Relaxed structures: F-43m SiC(100) on Pbam PbZrO3(001)

8 cells of SiC(100) on 1 of PbZrO3(001), with [011] along [100]; the film is strained by −4.1% and −4.4% in the plane and +3.0% along its normal. The learned potential PET-MAD placed the film on the substrate, for up to three pairs of terminations. DFT then relaxed up to 6 Å on each side of the interface, with the rest of the substrate held and the rest of the film rigid, and the same atoms of each slab alone.

The interface (72 C, 72 O, 24 Pb, 72 Si and 24 Zr atoms), relaxed in r2SCAN+rVV10:
264
Lattice="5.8805 0 0 0 11.8044 0 0 0 57.6" pbc="T T F"
Pb 1.123 1.361 6.758
Pb 4.069 4.543 6.766
Pb 1.805 7.257 6.773
Pb 4.75 10.448 6.772
O 4.814 0.945 6.896
O 1.878 4.953 6.897
O 3.997 6.843 6.899
O 1.06 10.867 6.898
O 0.334 2.697 8.578
O 3.272 3.201 8.576
O 2.614 8.608 8.578
O 5.556 9.095 8.572
Zr 4.384 1.483 8.863
Zr 1.443 4.419 8.864
O 5.875 5.896 8.931
Zr 4.435 7.383 8.862
Zr 1.496 10.324 8.863
O 2.944 11.802 8.934
O 2.935 5.903 9.401
O 5.878 11.8 9.403
Pb 1.174 1.439 10.938
O 4.551 1.85 10.926
O 1.608 4.05 10.926
Pb 4.113 4.468 10.938
Pb 1.763 7.347 10.94
O 4.275 7.749 10.925
O 1.337 9.956 10.926
Pb 4.701 10.369 10.94
O 0 0 12.59
O 2.94 5.902 12.59
O 2.94 0 12.797
O 0 5.902 12.797
Zr 4.36 1.469 12.977
Zr 1.42 4.433 12.977
Zr 4.46 7.371 12.977
Zr 1.52 10.335 12.977
O 0.182 2.816 13.242
O 3.122 3.086 13.242
O 2.759 8.718 13.242
O 5.699 8.989 13.242
O 4.705 1.11 15.028
Pb 1.231 1.52 15.028
Pb 4.172 4.382 15.028
O 1.764 4.792 15.028
O 4.116 7.013 15.028
Pb 1.709 7.422 15.028
Pb 4.649 10.284 15.028
O 1.176 10.694 15.028
O 0.182 2.816 16.814
O 3.122 3.086 16.814
O 2.759 8.718 16.814
O 5.699 8.989 16.814
Zr 4.36 1.469 17.08
Zr 1.42 4.433 17.08
Zr 4.46 7.371 17.08
Zr 1.52 10.335 17.08
O 2.94 0 17.26
O 0 5.902 17.26
O 0 0 17.467
O 2.94 5.902 17.467
Pb 1.189 1.45 19.125
O 4.562 1.858 19.125
O 1.622 4.045 19.125
Pb 4.129 4.452 19.125
Pb 1.752 7.352 19.125
O 4.259 7.76 19.125
O 1.319 9.947 19.125
Pb 4.692 10.354 19.125
O 0 0 20.783
O 2.94 5.902 20.783
O 2.94 0 20.99
O 0 5.902 20.99
Zr 4.36 1.469 21.17
Zr 1.42 4.433 21.17
Zr 4.46 7.371 21.17
Zr 1.52 10.335 21.17
O 0.182 2.816 21.435
O 3.122 3.086 21.435
O 2.759 8.718 21.435
O 5.699 8.989 21.435
O 4.705 1.11 23.221
Pb 1.231 1.52 23.221
Pb 4.172 4.382 23.221
O 1.764 4.792 23.221
O 4.116 7.013 23.221
Pb 1.709 7.422 23.221
Pb 4.649 10.284 23.221
O 1.176 10.694 23.221
O 0.18 2.784 25.115
O 3.042 2.992 25.056
O 2.759 8.685 25.114
O 5.777 8.896 25.054
Zr 4.383 1.489 25.299
Zr 1.444 4.484 25.298
Zr 4.44 7.392 25.298
Zr 1.494 10.386 25.299
O 5.812 5.829 25.356
O 3.009 11.729 25.352
O 2.974 5.818 25.495
O 5.848 11.722 25.499
Pb 4.303 4.727 27.132
Pb 4.51 10.632 27.132
Pb 1.343 1.781 27.181
Pb 1.612 7.681 27.181
O 4.499 1.354 27.381
O 1.504 4.119 27.365
O 4.306 7.26 27.381
O 1.444 10.021 27.366
O 0.323 2.391 29.331
O 2.62 2.376 29.329
O 3.243 5.337 29.306
O 5.56 5.344 29.303
O 0.319 8.277 29.328
O 2.616 8.294 29.334
O 3.259 11.247 29.305
O 5.576 11.238 29.305
Zr 4.406 1.599 29.626
Zr 1.456 4.527 29.628
Zr 4.414 7.502 29.627
Zr 1.482 10.429 29.627
Si 1.476 1.941 30.508
Si 4.407 4.904 30.482
Si 1.462 7.843 30.508
Si 4.412 10.806 30.483
C 1.47 0.364 31.325
C 4.412 3.329 31.316
C 1.467 6.266 31.325
C 4.407 9.232 31.316
C 4.413 0.447 31.498
C 1.471 3.397 31.506
C 4.406 6.349 31.498
C 1.467 9.3 31.507
Si 0.024 0.439 32.53
Si 2.918 0.438 32.529
Si 2.968 3.394 32.53
Si 5.854 3.393 32.53
Si 0.02 6.341 32.529
Si 2.914 6.341 32.53
Si 2.964 9.295 32.53
Si 5.85 9.296 32.53
C 2.942 1.916 33.647
C 5.879 1.917 33.648
C 2.94 4.868 33.65
C 5.878 4.868 33.65
C 2.938 7.819 33.648
C 5.877 7.819 33.647
C 2.94 10.77 33.65
C 5.878 10.77 33.65
Si 1.47 1.925 34.765
Si 4.41 1.909 34.768
Si 1.469 4.86 34.767
Si 4.409 4.876 34.769
Si 1.468 7.828 34.766
Si 4.408 7.812 34.767
Si 1.469 10.763 34.767
Si 4.409 10.778 34.768
C 1.469 0.443 35.877
C 4.409 0.441 35.888
C 1.469 3.392 35.887
C 4.409 3.393 35.877
C 1.469 6.344 35.877
C 4.409 6.344 35.888
C 1.469 9.295 35.887
C 4.409 9.295 35.878
Si 2.939 0.442 37.001
Si 5.879 0.442 37.001
Si 2.939 3.393 37.001
Si 5.879 3.393 37.001
Si 2.939 6.344 37.001
Si 5.879 6.344 37.001
Si 2.939 9.295 37.001
Si 5.879 9.295 37.001
C 2.939 1.918 38.12
C 5.879 1.918 38.12
C 2.939 4.869 38.12
C 5.879 4.869 38.12
C 2.939 7.82 38.12
C 5.879 7.82 38.12
C 2.939 10.771 38.12
C 5.879 10.771 38.12
Si 1.469 1.918 39.241
Si 4.409 1.918 39.241
Si 1.469 4.869 39.241
Si 4.409 4.869 39.241
Si 1.469 7.82 39.241
Si 4.409 7.82 39.241
Si 1.469 10.771 39.241
Si 4.409 10.771 39.241
C 1.469 0.442 40.36
C 4.409 0.442 40.36
C 1.469 3.393 40.36
C 4.409 3.393 40.36
C 1.469 6.344 40.36
C 4.409 6.344 40.36
C 1.469 9.295 40.36
C 4.409 9.295 40.36
Si 2.939 0.442 41.481
Si 5.879 0.442 41.481
Si 2.939 3.393 41.481
Si 5.879 3.393 41.481
Si 2.939 6.344 41.481
Si 5.879 6.344 41.481
Si 2.939 9.295 41.481
Si 5.879 9.295 41.481
C 2.939 1.918 42.599
C 5.879 1.918 42.599
C 2.939 4.869 42.599
C 5.879 4.869 42.599
C 2.939 7.82 42.599
C 5.879 7.82 42.599
C 2.939 10.771 42.599
C 5.879 10.771 42.599
Si 1.469 1.918 43.721
Si 4.409 1.918 43.721
Si 1.469 4.869 43.721
Si 4.409 4.869 43.721
Si 1.469 7.82 43.721
Si 4.409 7.82 43.721
Si 1.469 10.771 43.721
Si 4.409 10.771 43.721
C 1.485 0.442 44.835
C 4.394 0.442 44.835
C 1.453 3.393 44.835
C 4.425 3.393 44.835
C 1.485 6.344 44.835
C 4.394 6.345 44.835
C 1.453 9.296 44.835
C 4.425 9.296 44.835
Si 5.879 0.442 45.919
Si 2.939 3.393 45.919
Si 5.879 6.344 45.919
Si 2.939 9.295 45.919
Si 2.94 0.442 45.992
Si 5.88 3.393 45.992
Si 2.94 6.344 45.992
Si 5.88 9.295 45.992
C 0 1.849 47.076
C 2.941 1.987 47.078
C 2.94 4.8 47.076
C 0 4.938 47.078
C 0 7.751 47.076
C 2.941 7.889 47.078
C 2.94 10.702 47.076
C 0 10.84 47.078
Si 1.47 1.916 48.215
Si 4.411 1.917 48.215
Si 1.47 4.868 48.215
Si 4.41 4.867 48.215
Si 1.47 7.818 48.215
Si 4.411 7.819 48.215
Si 1.47 10.77 48.215
Si 4.41 10.77 48.215
C 2.106 0.442 49.198
C 3.777 0.441 49.197
C 0.837 3.392 49.197
C 5.046 3.393 49.198
C 2.106 6.344 49.198
C 3.777 6.343 49.197
C 0.837 9.294 49.197
C 5.046 9.295 49.198
Si 2.938 0.449 50.861
Si 5.878 3.4 50.861
Si 2.938 6.351 50.861
Si 5.878 9.302 50.861

The strained slab of F-43m SiC(100) alone (72 C and 72 Si atoms), relaxed in r2SCAN+rVV10:
144
Lattice="5.8805 0 0 0 11.8044 0 0 0 34.56" pbc="T T F"
Si 1.463 1.922 6.779
Si 4.403 4.873 6.778
Si 1.464 7.824 6.779
Si 4.403 10.776 6.779
C 1.468 1.103 8.447
C 1.468 2.738 8.448
C 4.409 4.055 8.447
C 4.408 5.689 8.448
C 1.468 7.005 8.447
C 1.468 8.641 8.448
C 4.408 9.957 8.447
C 4.409 11.592 8.448
Si 2.938 0.446 9.429
Si 5.879 0.445 9.429
Si 2.939 3.396 9.429
Si 5.878 3.397 9.429
Si 2.938 6.348 9.429
Si 5.878 6.347 9.429
Si 2.938 9.298 9.429
Si 5.878 9.299 9.429
C 3.012 1.921 10.564
C 5.805 1.921 10.563
C 0.071 4.872 10.564
C 2.865 4.872 10.563
C 3.012 7.823 10.564
C 5.805 7.823 10.564
C 0.072 10.774 10.564
C 2.865 10.774 10.563
Si 1.468 1.921 11.646
Si 4.408 4.872 11.646
Si 1.468 7.823 11.647
Si 4.408 10.774 11.646
Si 4.408 1.921 11.728
Si 1.468 4.871 11.728
Si 4.408 7.822 11.728
Si 1.468 10.774 11.728
C 4.409 0.428 12.802
C 1.468 0.462 12.802
C 1.468 3.379 12.803
C 4.409 3.413 12.802
C 4.409 6.33 12.803
C 1.468 6.364 12.802
C 1.468 9.282 12.802
C 4.409 9.315 12.802
Si 2.938 0.445 13.922
Si 5.879 0.445 13.922
Si 2.938 3.396 13.922
Si 5.879 3.396 13.922
Si 2.938 6.347 13.922
Si 5.879 6.347 13.922
Si 2.938 9.298 13.922
Si 5.879 9.298 13.922
C 2.939 1.92 15.04
C 5.879 1.92 15.04
C 2.939 4.871 15.04
C 5.879 4.871 15.04
C 2.939 7.822 15.04
C 5.879 7.822 15.04
C 2.939 10.774 15.04
C 5.879 10.774 15.04
Si 1.468 1.92 16.162
Si 4.409 1.92 16.162
Si 1.468 4.871 16.162
Si 4.409 4.871 16.162
Si 1.468 7.822 16.162
Si 4.409 7.822 16.162
Si 1.468 10.774 16.162
Si 4.409 10.774 16.162
C 1.469 0.445 17.28
C 4.409 0.445 17.28
C 1.469 3.396 17.28
C 4.409 3.396 17.28
C 1.469 6.347 17.28
C 4.409 6.347 17.28
C 1.469 9.298 17.28
C 4.409 9.298 17.28
Si 2.938 0.445 18.402
Si 5.879 0.445 18.402
Si 2.938 3.396 18.402
Si 5.879 3.396 18.402
Si 2.938 6.347 18.402
Si 5.879 6.347 18.402
Si 2.938 9.298 18.402
Si 5.879 9.298 18.402
C 2.939 1.92 19.52
C 5.879 1.92 19.52
C 2.939 4.871 19.52
C 5.879 4.871 19.52
C 2.939 7.822 19.52
C 5.879 7.822 19.52
C 2.939 10.774 19.52
C 5.879 10.774 19.52
Si 1.468 1.92 20.642
Si 4.409 1.92 20.642
Si 1.468 4.871 20.642
Si 4.409 4.871 20.642
Si 1.468 7.822 20.642
Si 4.409 7.822 20.642
Si 1.468 10.774 20.642
Si 4.409 10.774 20.642
C 1.484 0.445 21.756
C 4.393 0.445 21.756
C 1.453 3.396 21.756
C 4.425 3.396 21.756
C 1.484 6.347 21.756
C 4.393 6.347 21.756
C 1.453 9.298 21.756
C 4.425 9.298 21.756
Si 5.879 0.444 22.84
Si 2.939 3.395 22.84
Si 5.879 6.346 22.84
Si 2.939 9.297 22.84
Si 2.939 0.445 22.913
Si 5.879 3.396 22.913
Si 2.939 6.347 22.913
Si 5.879 9.298 22.913
C 0 1.851 23.997
C 2.94 1.989 23.998
C 2.94 4.803 23.997
C 0 4.94 23.998
C 0 7.754 23.997
C 2.94 7.891 23.998
C 2.94 10.705 23.997
C 0 10.842 23.998
Si 1.47 1.919 25.136
Si 4.41 1.919 25.136
Si 1.47 4.87 25.136
Si 4.41 4.87 25.136
Si 1.47 7.821 25.136
Si 4.41 7.821 25.136
Si 1.47 10.772 25.136
Si 4.41 10.772 25.136
C 2.106 0.444 26.118
C 3.776 0.444 26.117
C 0.836 3.395 26.117
C 5.046 3.395 26.118
C 2.106 6.346 26.118
C 3.776 6.346 26.117
C 0.836 9.297 26.117
C 5.046 9.298 26.118
Si 2.938 0.451 27.781
Si 5.878 3.402 27.781
Si 2.938 6.354 27.781
Si 5.878 9.305 27.781

The interface (72 C, 72 O, 24 Pb, 72 Si and 24 Zr atoms), relaxed in r2SCAN+rVV10:
264
Lattice="5.8805 0 0 0 11.8044 0 0 0 57.6" pbc="T T F"
Pb 0.816 1.592 6.672
Pb 3.758 4.315 6.671
Pb 1.85 7.668 7.014
O 4.185 7.847 6.975
O 1.24 9.854 6.975
Pb 4.792 10.034 7.008
O 4.606 2.264 7.138
O 1.671 3.641 7.137
O 0.28 0.316 8.564
O 3.228 5.578 8.57
O 0.258 6.092 8.806
O 3.192 11.617 8.802
Zr 4.489 7.271 8.941
Zr 1.544 10.436 8.94
Zr 4.364 1.495 9.075
Zr 1.427 4.406 9.074
O 2.529 8.52 9.08
O 5.467 9.186 9.079
O 2.973 2.888 9.581
O 0.034 3.013 9.579
O 4.12 7.146 11.005
O 1.182 10.557 11.003
O 4.71 1.018 11.084
Pb 1.242 1.542 11.062
Pb 4.179 4.365 11.062
O 1.774 4.884 11.085
Pb 1.685 7.46 11.073
Pb 4.629 10.252 11.075
O 0.182 2.816 12.846
O 3.122 3.086 12.846
O 2.759 8.718 12.846
O 5.699 8.989 12.846
Zr 4.36 1.469 13.111
Zr 1.42 4.433 13.111
Zr 4.46 7.371 13.111
Zr 1.52 10.335 13.111
O 2.94 0 13.292
O 0 5.902 13.292
O 0 0 13.499
O 2.94 5.902 13.499
Pb 1.189 1.45 15.157
O 4.562 1.858 15.157
O 1.622 4.045 15.157
Pb 4.129 4.452 15.157
Pb 1.752 7.352 15.157
O 4.259 7.76 15.157
O 1.319 9.947 15.157
Pb 4.692 10.354 15.157
O 0 0 16.814
O 2.94 5.902 16.814
O 2.94 0 17.021
O 0 5.902 17.021
Zr 4.36 1.469 17.202
Zr 1.42 4.433 17.202
Zr 4.46 7.371 17.202
Zr 1.52 10.335 17.202
O 0.182 2.816 17.467
O 3.122 3.086 17.467
O 2.759 8.718 17.467
O 5.699 8.989 17.467
O 4.705 1.11 19.253
Pb 1.231 1.52 19.253
Pb 4.172 4.382 19.253
O 1.764 4.792 19.253
O 4.116 7.013 19.253
Pb 1.709 7.422 19.253
Pb 4.649 10.284 19.253
O 1.176 10.694 19.253
O 0.182 2.816 21.039
O 3.122 3.086 21.039
O 2.759 8.718 21.039
O 5.699 8.989 21.039
Zr 4.36 1.469 21.304
Zr 1.42 4.433 21.304
Zr 4.46 7.371 21.304
Zr 1.52 10.335 21.304
O 2.94 0 21.485
O 0 5.902 21.485
O 0 0 21.692
O 2.94 5.902 21.692
Pb 1.189 1.45 23.349
O 4.562 1.858 23.349
O 1.622 4.045 23.349
Pb 4.129 4.452 23.349
Pb 1.752 7.352 23.349
O 4.259 7.76 23.349
O 1.319 9.947 23.349
Pb 4.692 10.354 23.349
O 0 0 25.007
O 2.94 5.902 25.007
O 2.894 0.02 25.286
O 0.046 5.923 25.286
Zr 4.353 1.461 25.413
Zr 1.405 4.365 25.397
Zr 4.468 7.363 25.413
Zr 1.535 10.268 25.397
O 0.091 2.873 25.558
O 3.104 3.089 25.58
O 2.849 8.775 25.558
O 5.716 8.991 25.58
Pb 4.232 4.337 27.236
Pb 4.588 10.239 27.236
Pb 1.237 1.201 27.313
Pb 1.703 7.103 27.313
O 4.638 1.299 27.473
O 1.762 4.745 27.459
O 4.183 7.201 27.473
O 1.178 10.647 27.459
O 2.618 0.512 29.425
O 3.304 3.44 29.381
O 5.624 3.499 29.392
O 0.321 6.414 29.425
O 5.516 9.343 29.381
O 3.196 9.401 29.392
O 0.33 0.518 29.491
O 2.61 6.42 29.491
Zr 4.405 1.283 29.733
Zr 1.519 4.284 29.741
Zr 4.416 7.186 29.733
Zr 1.421 10.187 29.741
Si 1.5 0.963 30.629
Si 4.46 3.893 30.569
Si 1.44 6.865 30.629
Si 4.36 9.795 30.569
C 1.508 2.545 31.433
C 4.407 5.467 31.415
C 1.432 8.447 31.433
C 4.413 11.369 31.415
C 4.445 2.456 31.595
C 1.459 5.405 31.622
C 4.375 8.358 31.595
C 1.481 11.307 31.622
Si 0.05 2.466 32.635
Si 2.949 2.468 32.633
Si 2.964 5.41 32.634
Si 5.845 5.408 32.642
Si 2.89 8.368 32.635
Si 5.871 8.37 32.633
Si 2.975 11.31 32.642
Si 5.856 11.312 32.634
C 0.01 0.986 33.751
C 2.955 0.988 33.751
C 0.004 3.935 33.76
C 2.952 3.938 33.756
C 2.93 6.889 33.751
C 5.865 6.89 33.751
C 2.935 9.837 33.76
C 5.869 9.84 33.756
Si 1.48 0.978 34.87
Si 4.42 0.994 34.873
Si 1.477 3.944 34.873
Si 4.416 3.929 34.877
Si 1.46 6.88 34.869
Si 4.4 6.896 34.873
Si 1.463 9.846 34.873
Si 4.404 9.831 34.877
C 1.472 2.461 35.982
C 4.412 2.461 35.995
C 1.47 5.413 35.992
C 4.41 5.413 35.985
C 1.468 8.362 35.983
C 4.408 8.363 35.995
C 1.47 11.315 35.992
C 4.411 11.316 35.985
Si 0 2.461 37.108
Si 2.94 2.461 37.108
Si 0 5.412 37.108
Si 2.94 5.412 37.108
Si 0 8.363 37.108
Si 2.94 8.363 37.108
Si 0 11.314 37.108
Si 2.94 11.314 37.108
C 0 0.986 38.226
C 2.94 0.986 38.226
C 0 3.937 38.226
C 2.94 3.937 38.226
C 0 6.888 38.226
C 2.94 6.888 38.226
C 0 9.839 38.226
C 2.94 9.839 38.226
Si 1.47 0.986 39.348
Si 4.41 0.986 39.348
Si 1.47 3.937 39.348
Si 4.41 3.937 39.348
Si 1.47 6.888 39.348
Si 4.41 6.888 39.348
Si 1.47 9.839 39.348
Si 4.41 9.839 39.348
C 1.47 2.461 40.466
C 4.41 2.461 40.466
C 1.47 5.412 40.466
C 4.41 5.412 40.466
C 1.47 8.363 40.466
C 4.41 8.363 40.466
C 1.47 11.314 40.466
C 4.41 11.314 40.466
Si 0 2.461 41.588
Si 2.94 2.461 41.588
Si 0 5.412 41.588
Si 2.94 5.412 41.588
Si 0 8.363 41.588
Si 2.94 8.363 41.588
Si 0 11.314 41.588
Si 2.94 11.314 41.588
C 0 0.986 42.706
C 2.94 0.986 42.706
C 0 3.937 42.706
C 2.94 3.937 42.706
C 0 6.888 42.706
C 2.94 6.888 42.706
C 0 9.839 42.706
C 2.94 9.839 42.706
Si 1.47 0.986 43.828
Si 4.41 0.986 43.828
Si 1.47 3.937 43.828
Si 4.41 3.937 43.828
Si 1.47 6.888 43.828
Si 4.41 6.888 43.828
Si 1.47 9.839 43.828
Si 4.41 9.839 43.828
C 1.455 2.461 44.942
C 4.426 2.461 44.942
C 1.486 5.412 44.942
C 4.395 5.412 44.942
C 1.455 8.363 44.942
C 4.426 8.363 44.942
C 1.486 11.314 44.942
C 4.395 11.315 44.942
Si 2.94 2.461 46.026
Si 0 5.412 46.026
Si 2.94 8.363 46.026
Si 0 11.314 46.026
Si 0.001 2.461 46.099
Si 2.941 5.412 46.099
Si 0.001 8.363 46.099
Si 2.941 11.314 46.099
C 0.001 0.917 47.183
C 2.942 1.054 47.184
C 2.942 3.868 47.183
C 0.001 4.005 47.184
C 0.001 6.819 47.183
C 2.942 6.957 47.184
C 2.942 9.77 47.183
C 0.001 9.908 47.184
Si 1.471 0.984 48.322
Si 4.412 0.984 48.322
Si 1.472 3.935 48.322
Si 4.412 3.935 48.322
Si 1.471 6.886 48.322
Si 4.412 6.887 48.322
Si 1.472 9.838 48.322
Si 4.412 9.837 48.322
C 0.838 2.46 49.303
C 5.047 2.461 49.305
C 2.107 5.412 49.305
C 3.778 5.411 49.303
C 0.838 8.362 49.303
C 5.047 8.363 49.305
C 2.107 11.314 49.305
C 3.778 11.313 49.303
Si 5.88 2.468 50.968
Si 2.939 5.419 50.968
Si 5.88 8.37 50.968
Si 2.939 11.321 50.968

The interface (72 C, 72 O, 24 Pb, 72 Si and 24 Zr atoms), relaxed in r2SCAN+rVV10:
264
Lattice="5.8805 0 0 0 11.8044 0 0 0 57.6" pbc="T T F"
O 0.055 2.835 6.525
O 2.994 3.064 6.526
O 2.888 8.742 6.523
O 5.832 8.959 6.513
O 2.938 0.002 6.799
Zr 4.312 1.585 6.827
Zr 1.372 4.317 6.829
O 5.872 5.895 6.805
Zr 4.505 7.492 6.826
Zr 1.564 10.216 6.83
O 2.937 5.903 7.11
O 0.001 11.802 7.109
Pb 1.255 1.322 8.625
Pb 4.201 4.589 8.622
Pb 1.68 7.224 8.634
Pb 4.617 10.495 8.64
O 4.401 1.775 8.766
O 1.453 4.12 8.767
O 4.426 7.681 8.767
O 1.484 10.019 8.769
O 0.002 0 10.364
O 2.937 5.905 10.361
O 5.878 5.901 10.703
O 2.945 11.802 10.7
Zr 4.368 1.481 10.843
Zr 1.427 4.426 10.842
Zr 4.452 7.381 10.842
Zr 1.513 10.328 10.843
O 0.182 2.816 11.1
O 3.122 3.086 11.1
O 2.759 8.718 11.1
O 5.699 8.989 11.1
O 4.705 1.11 12.886
Pb 1.231 1.52 12.886
Pb 4.172 4.382 12.886
O 1.764 4.792 12.886
O 4.116 7.013 12.886
Pb 1.709 7.422 12.886
Pb 4.649 10.284 12.886
O 1.176 10.694 12.886
O 0.182 2.816 14.671
O 3.122 3.086 14.671
O 2.759 8.718 14.671
O 5.699 8.989 14.671
Zr 4.36 1.469 14.937
Zr 1.42 4.433 14.937
Zr 4.46 7.371 14.937
Zr 1.52 10.335 14.937
O 2.94 0 15.117
O 0 5.902 15.117
O 0 0 15.324
O 2.94 5.902 15.324
Pb 1.189 1.45 16.982
O 4.562 1.858 16.982
O 1.622 4.045 16.982
Pb 4.129 4.452 16.982
Pb 1.752 7.352 16.982
O 4.259 7.76 16.982
O 1.319 9.947 16.982
Pb 4.692 10.354 16.982
O 0 0 18.64
O 2.94 5.902 18.64
O 2.94 0 18.847
O 0 5.902 18.847
Zr 4.36 1.469 19.027
Zr 1.42 4.433 19.027
Zr 4.46 7.371 19.027
Zr 1.52 10.335 19.027
O 0.182 2.816 19.293
O 3.122 3.086 19.293
O 2.759 8.718 19.293
O 5.699 8.989 19.293
O 4.705 1.11 21.078
Pb 1.231 1.52 21.078
Pb 4.172 4.382 21.078
O 1.764 4.792 21.078
O 4.116 7.013 21.078
Pb 1.709 7.422 21.078
Pb 4.649 10.284 21.078
O 1.176 10.694 21.078
O 0.182 2.816 22.864
O 3.122 3.086 22.864
O 2.759 8.718 22.864
O 5.699 8.989 22.864
Zr 4.36 1.469 23.13
Zr 1.42 4.433 23.13
Zr 4.46 7.371 23.13
Zr 1.52 10.335 23.13
O 2.94 0 23.31
O 0 5.902 23.31
O 0 0 23.517
O 2.94 5.902 23.517
Pb 1.289 1.358 25.184
O 4.468 1.863 25.177
O 1.542 4.038 25.177
Pb 4.221 4.539 25.179
O 4.298 7.718 25.189
O 1.355 9.988 25.189
Pb 1.735 7.32 25.308
Pb 4.676 10.387 25.305
O 0.037 0.07 26.895
O 2.981 5.831 26.895
O 0.052 5.972 27.047
O 2.986 11.738 27.045
Zr 4.383 1.541 27.16
Zr 1.443 4.36 27.16
Zr 4.495 7.414 27.179
Zr 1.553 10.29 27.18
O 2.729 8.648 27.418
O 5.669 9.058 27.42
O 2.813 2.852 27.515
O 5.754 3.049 27.505
O 4.234 1.349 29.383
O 1.291 4.551 29.384
O 4.207 7.277 29.379
O 1.268 10.429 29.379
Pb 1.893 1.575 29.669
Pb 4.833 4.328 29.673
Pb 1.878 7.459 29.711
Pb 4.818 10.247 29.71
Si 5.027 1.391 30.775
Si 2.085 4.51 30.776
Si 5.015 7.293 30.771
Si 2.076 10.413 30.771
C 2.373 0.079 31.631
C 5.292 2.912 31.581
C 2.351 2.989 31.581
C 5.312 5.822 31.631
C 2.374 5.983 31.637
C 5.281 8.812 31.585
C 2.341 8.894 31.585
C 5.315 11.723 31.636
Si 0.887 0.014 32.739
Si 0.87 2.945 32.71
Si 3.81 2.955 32.71
Si 0.883 5.918 32.738
Si 3.827 5.886 32.739
Si 0.861 8.848 32.714
Si 3.802 8.857 32.715
Si 3.824 11.788 32.738
C 3.823 1.478 33.841
C 0.883 4.423 33.841
C 3.82 7.38 33.844
C 0.881 10.325 33.843
C 0.89 1.487 33.851
C 3.829 4.414 33.851
C 0.887 7.389 33.853
C 3.827 10.317 33.853
Si 2.358 1.476 34.967
Si 5.292 1.482 34.963
Si 2.352 4.419 34.963
Si 5.299 4.424 34.967
Si 2.356 7.378 34.969
Si 5.29 7.384 34.965
Si 2.35 10.321 34.965
Si 5.296 10.327 34.968
C 5.294 0.003 36.08
C 2.355 2.949 36.085
C 5.295 2.952 36.085
C 2.354 5.897 36.08
C 5.294 5.904 36.08
C 2.354 8.851 36.086
C 5.295 8.854 36.086
C 2.354 11.801 36.08
Si 0.884 -0.001 37.202
Si 3.824 -0.001 37.202
Si 0.884 2.95 37.202
Si 3.824 2.95 37.202
Si 0.884 5.901 37.202
Si 3.824 5.901 37.202
Si 0.884 8.852 37.202
Si 3.824 8.852 37.202
C 0.884 1.474 38.32
C 3.824 1.474 38.32
C 0.884 4.426 38.32
C 3.824 4.426 38.32
C 0.884 7.377 38.32
C 3.824 7.377 38.32
C 0.884 10.328 38.32
C 3.824 10.328 38.32
Si 2.354 1.474 39.442
Si 5.294 1.474 39.442
Si 2.354 4.426 39.442
Si 5.294 4.426 39.442
Si 2.354 7.377 39.442
Si 5.294 7.377 39.442
Si 2.354 10.328 39.442
Si 5.294 10.328 39.442
C 2.354 -0.001 40.56
C 5.295 -0.001 40.56
C 2.354 2.95 40.56
C 5.295 2.95 40.56
C 2.354 5.901 40.56
C 5.295 5.901 40.56
C 2.354 8.852 40.56
C 5.295 8.852 40.56
Si 0.884 -0.001 41.682
Si 3.824 -0.001 41.682
Si 0.884 2.95 41.682
Si 3.824 2.95 41.682
Si 0.884 5.901 41.682
Si 3.824 5.901 41.682
Si 0.884 8.852 41.682
Si 3.824 8.852 41.682
C 0.884 1.474 42.8
C 3.824 1.474 42.8
C 0.884 4.426 42.8
C 3.824 4.426 42.8
C 0.884 7.377 42.8
C 3.824 7.377 42.8
C 0.884 10.328 42.8
C 3.824 10.328 42.8
Si 2.354 1.474 43.922
Si 5.294 1.474 43.922
Si 2.354 4.426 43.922
Si 5.294 4.426 43.922
Si 2.354 7.377 43.922
Si 5.294 7.377 43.922
Si 2.354 10.328 43.922
Si 5.294 10.328 43.922
C 2.339 -0.001 45.036
C 5.31 -0.001 45.036
C 2.37 2.95 45.036
C 5.279 2.95 45.036
C 2.339 5.901 45.036
C 5.31 5.901 45.036
C 2.37 8.852 45.036
C 5.279 8.852 45.036
Si 0.884 2.95 46.12
Si 3.825 5.901 46.12
Si 0.884 8.852 46.12
Si 3.825 11.803 46.12
Si 0.885 -0.001 46.193
Si 3.825 2.95 46.193
Si 0.885 5.901 46.193
Si 3.825 8.852 46.193
C 3.826 1.406 47.277
C 0.885 1.543 47.278
C 0.885 4.357 47.277
C 3.826 4.495 47.278
C 3.826 7.308 47.277
C 0.885 7.446 47.278
C 0.885 10.259 47.277
C 3.826 10.397 47.278
Si 2.356 1.473 48.416
Si 5.296 1.473 48.416
Si 2.355 4.424 48.416
Si 5.296 4.425 48.416
Si 2.356 7.376 48.416
Si 5.296 7.375 48.416
Si 2.355 10.326 48.416
Si 5.296 10.327 48.416
C 2.991 2.95 49.398
C 4.662 2.949 49.397
C 0.051 5.901 49.398
C 1.722 5.9 49.397
C 2.991 8.852 49.398
C 4.662 8.851 49.397
C 0.051 11.803 49.398
C 1.722 11.802 49.397
Si 0.883 0.005 51.062
Si 3.823 2.957 51.062
Si 0.883 5.908 51.062
Si 3.823 8.859 51.062
